Relaxed surfaces of LaAgIn5 (P4/mmm)

Miller indices refer to the conventional cell with roughly a = 4.8 Å, c = 7.5 Å. A slab's termination, or an adsorbate's site, needn't be the most stable one. Unless it was free, the lattice is the bulk crystal's, which may come from another functional.

A (112) slab (5 Ag, 25 In and 5 La atoms), relaxed in PBEsol:
35
Lattice="6.8084 0 0 0 10.1536 0 0 0 26.2137" pbc="T T F"
In 1.601 2.597 7.764
In 5.207 2.597 7.764
In 3.404 5.649 8.039
La 0 5.494 8.132
In 1.689 8.376 8.113
In 5.119 8.376 8.113
Ag 3.404 0.48 8.193
In 1.662 0.469 10.352
In 5.147 0.469 10.352
In 0 3.316 10.596
La 3.404 3.276 10.598
Ag 0 8.35 10.648
In 1.755 6.147 10.763
In 5.053 6.147 10.763
In 1.712 8.373 12.904
In 5.097 8.373 12.904
La 0 1.023 13.107
In 3.404 1.023 13.107
Ag 3.404 6.1 13.107
In 1.712 3.826 13.309
In 5.097 3.826 13.309
In 1.755 6.052 15.45
In 5.053 6.052 15.45
Ag 0 3.849 15.565
In 0 8.884 15.618
La 3.404 8.923 15.616
In 1.662 1.576 15.862
In 5.147 1.576 15.862
Ag 3.404 1.566 18.02
In 1.689 3.824 18.101
In 5.119 3.824 18.101
La 0 6.705 18.081
In 3.404 6.55 18.175
In 1.601 9.602 18.45
In 5.207 9.602 18.45

A (001) slab (4 Ag, 20 In and 4 La atoms), relaxed in PBEsol:
28
Lattice="6.8084 0 0 0 6.8084 0 0 0 30.7052" pbc="T T F"
Ag 0 0 8.362
In 1.836 1.836 9.206
In 4.972 1.836 9.206
In 1.836 4.972 9.206
In 4.972 4.972 9.206
In 3.404 0 11.537
In 0 3.404 11.537
La 0 0 11.555
La 3.404 3.404 11.625
In 1.683 1.683 13.805
In 5.126 1.683 13.805
In 1.683 5.126 13.805
In 5.126 5.126 13.805
Ag 3.404 3.404 15.305
Ag 0 0 15.4
In 1.721 1.721 16.901
In 5.087 1.721 16.901
In 1.721 5.087 16.901
In 5.087 5.087 16.901
La 0 0 19.08
In 3.404 0 19.168
In 0 3.404 19.168
La 3.404 3.404 19.15
In 1.568 1.568 21.499
In 5.241 1.568 21.499
In 1.568 5.241 21.499
In 5.241 5.241 21.499
Ag 3.404 3.404 22.343

A (100) slab (3 Ag, 15 In and 3 La atoms), relaxed in PBEsol with the first 7 atoms held:
21
Lattice="4.8143 0 0 0 7.5326 0 0 0 27.6757" pbc="T T F"
In 2.407 0 12.634
In 0 2.235 12.634
In 0 5.298 12.634
La 0 0 15.041
In 2.407 2.235 15.041
Ag 0 3.766 15.041
In 2.407 5.298 15.041
In 2.407 0 7.707
In 0 2.273 7.691
In 0 5.26 7.691
In 2.407 2.229 10.073
In 2.407 5.304 10.073
La 0 0 10.255
Ag 0 3.766 10.292
In 2.407 0 17.49
In 0 2.206 17.452
In 0 5.327 17.452
La 0 0 19.804
Ag 0 3.766 19.759
In 2.407 2.254 19.92
In 2.407 5.279 19.92

A (111) slab (8 Ag, 40 In and 8 La atoms), relaxed in PBEsol:
56
Lattice="8.9397 0 0 3.7543 12.5909 0 0 0 28.0485" pbc="T T F"
Ag 2.886 1.188 8.407
In 9.302 2.207 8.641
In 5.601 11.27 8.583
In 8.059 5.237 8.793
In 6.873 8.206 8.779
In 5.028 5.767 9.332
In 11.517 12.082 9.25
La 6.165 2.549 9.4
La 3.655 8.842 9.459
In 8.367 12.307 9.833
In 3.06 3.373 9.937
In 10.605 6.338 9.91
In 9.429 9.283 9.891
Ag 6.93 10.166 11.029
Ag 9.493 3.964 11.075
In 8.221 1.528 11.749
In 4.337 11.043 11.739
In 6.877 4.709 11.81
In 5.637 7.783 11.822
In 4.983 2.046 12.377
In 11.395 8.375 12.467
La 10.072 11.485 12.487
La 3.689 5.224 12.556
In 8.223 8.863 13.135
In 6.916 12.052 13.099
In 1.841 2.619 13.158
In 9.482 5.782 13.185
Ag 0.594 0.236 13.982
Ag 6.914 6.538 14.067
In 6.967 0.992 14.863
In 5.668 4.155 14.891
In 4.347 7.313 14.95
In 11.98 10.501 14.913
La 3.82 1.549 15.493
La 10.131 7.88 15.561
In 8.808 10.99 15.581
In 2.526 4.728 15.671
In 0.632 2.065 16.239
In 5.626 11.582 16.227
In 8.227 5.246 16.3
In 6.926 8.322 16.309
Ag 6.956 2.81 16.973
Ag 4.333 9.199 17.019
In 5.843 0.436 18.139
In 4.448 3.401 18.111
In 2.896 7.058 18.216
In 10.774 10.082 18.158
La 1.343 4.225 18.649
La 7.608 10.523 18.589
In 2.481 1.007 18.717
In 8.686 7.283 18.798
In 8.39 1.537 19.255
In 4.39 11.159 19.27
In 7.146 4.567 19.408
In 5.662 8.095 19.466
Ag 4.623 5.586 19.642
